Relaxed surfaces of In2RhIr (Fm-3m)

Miller indices refer to the conventional cell with roughly a = 6.4 Å. A slab's termination, or an adsorbate's site, needn't be the most stable one. Unless it was free, the lattice is the bulk crystal's, which may come from another functional.

A (110) slab (10 In, 5 Ir and 5 Rh atoms), relaxed in r2SCAN:
20
Lattice="4.5466 0 0 0 6.4298 0 0 0 23.4332" pbc="T T F"
In 2.273 1.623 6.981
In 2.273 4.807 6.981
Rh 0 0 7.331
Ir 0 3.215 7.32
Ir 2.273 0 9.457
In 0 1.609 9.454
Rh 2.273 3.215 9.487
In 0 4.821 9.454
Rh 0 0 11.717
In 2.273 1.603 11.717
Ir 0 3.215 11.717
In 2.273 4.827 11.717
Rh 2.273 3.215 13.946
Ir 2.273 0 13.976
In 0 1.609 13.979
In 0 4.821 13.979
Rh 0 0 16.102
Ir 0 3.215 16.113
In 2.273 1.623 16.452
In 2.273 4.807 16.452

A (331) slab (28 In, 14 Ir and 14 Rh atoms), relaxed in r2SCAN:
56
Lattice="9.0932 0 0 2.2733 9.909 0 0 0 24.6657" pbc="T T F"
In 4.627 8.304 7.496
In 9.008 8.292 7.493
Rh 2.266 9.514 7.477
In 4.519 5.174 8.12
In 9.123 5.179 8.133
Ir 6.818 6.731 8.118
Ir 2.278 6.795 8.149
In 9.092 2.052 8.713
In 4.548 2.05 8.763
Rh 2.279 3.673 8.799
Rh 6.811 3.666 8.788
Ir 6.815 0.545 9.373
Ir 2.282 0.561 9.381
In 6.818 8.931 9.638
In 2.276 8.864 9.919
Rh 4.56 7.278 10.201
Rh 9.08 7.285 10.207
In 6.822 5.701 10.542
In 2.271 5.709 10.567
Ir 9.096 4.141 10.858
Ir 4.543 4.153 10.868
In 2.27 2.598 11.226
In 6.824 2.58 11.207
Rh 4.544 1.065 11.541
Rh 9.097 1.095 11.623
In 4.552 9.419 11.929
In 9.088 9.426 11.932
Ir 6.821 7.848 12.255
Ir 2.272 7.798 12.411
In 4.541 6.227 12.737
In 9.098 6.22 12.734
Rh 6.816 4.642 13.042
Rh 2.276 4.672 13.125
In 4.55 3.139 13.44
In 9.089 3.157 13.459
Ir 2.277 1.584 13.797
Ir 6.817 1.596 13.808
In 4.549 0.028 14.098
In 9.091 0.036 14.124
Rh 4.534 8.367 14.465
Rh 9.107 8.361 14.459
In 6.818 6.782 14.747
In 2.275 6.715 15.028
Ir 4.538 5.176 15.285
Ir 9.098 5.192 15.293
Rh 4.541 2.064 15.867
Rh 9.102 2.071 15.878
In 2.272 3.687 15.903
In 6.821 3.685 15.953
In 2.301 0.563 16.546
In 6.79 0.557 16.532
Ir 2.275 8.915 16.547
Ir 6.815 8.851 16.517
Rh 6.827 6.132 17.189
In 4.466 7.342 17.17
In 9.178 7.354 17.173

A (111) slab (12 In, 6 Ir and 6 Rh atoms), relaxed in r2SCAN:
24
Lattice="4.5466 0 0 0 7.8749 0 0 0 25.4768" pbc="T T F"
Rh 0 0.024 7.54
In 2.273 6.5 7.923
In 0 2.657 8.008
Ir 2.273 1.307 9.068
Ir 0 5.237 9.054
In 2.273 3.936 9.831
In 0 7.867 10.049
Rh 0 2.645 10.907
Rh 2.273 6.533 10.961
In 2.273 1.326 11.783
In 0 5.234 11.794
Ir 0 0 12.738
Ir 2.273 3.937 12.738
In 0 2.641 13.683
In 2.273 6.549 13.694
Rh 2.273 1.342 14.515
Rh 0 5.23 14.57
In 0 0.008 15.427
In 2.273 3.939 15.646
Ir 0 2.637 16.422
Ir 2.273 6.568 16.409
In 0 5.218 17.468
In 2.273 1.375 17.554
Rh 0 7.851 17.937

A (210) slab (16 In, 8 Ir and 8 Rh atoms), relaxed in r2SCAN:
32
Lattice="6.4298 0 0 -3.2149 7.1888 0 0 0 25.842" pbc="T T F"
In 1.598 6.231 7.297
Rh 0.022 4.229 8.168
Ir 3.158 4.233 8.156
In 1.61 2.061 8.369
In 4.814 2.141 8.434
Rh -0.03 0.1 9.326
Ir 3.252 0.082 9.325
In -1.616 5.158 10.001
In 1.604 5.045 10.155
Ir -0.019 2.883 10.776
Rh 3.237 2.879 10.791
In 1.605 0.749 11.432
In 4.824 0.728 11.461
Rh -0.017 5.767 12.245
Ir 3.233 5.765 12.243
In -1.602 3.601 12.91
In 1.602 3.588 12.932
Rh 0.017 1.422 13.597
Ir 3.196 1.424 13.599
In -1.605 6.439 14.41
In 1.606 6.46 14.381
Ir 0.019 4.306 15.066
Rh 3.193 4.31 15.051
In 4.825 2.144 15.687
In 1.616 2.031 15.841
Rh 0.03 7.089 16.516
Ir 3.178 7.106 16.517
In 1.616 5.047 17.408
In -1.61 5.127 17.473
Rh -0.022 2.959 17.675
Ir 3.271 2.956 17.686
In 4.832 0.958 18.545
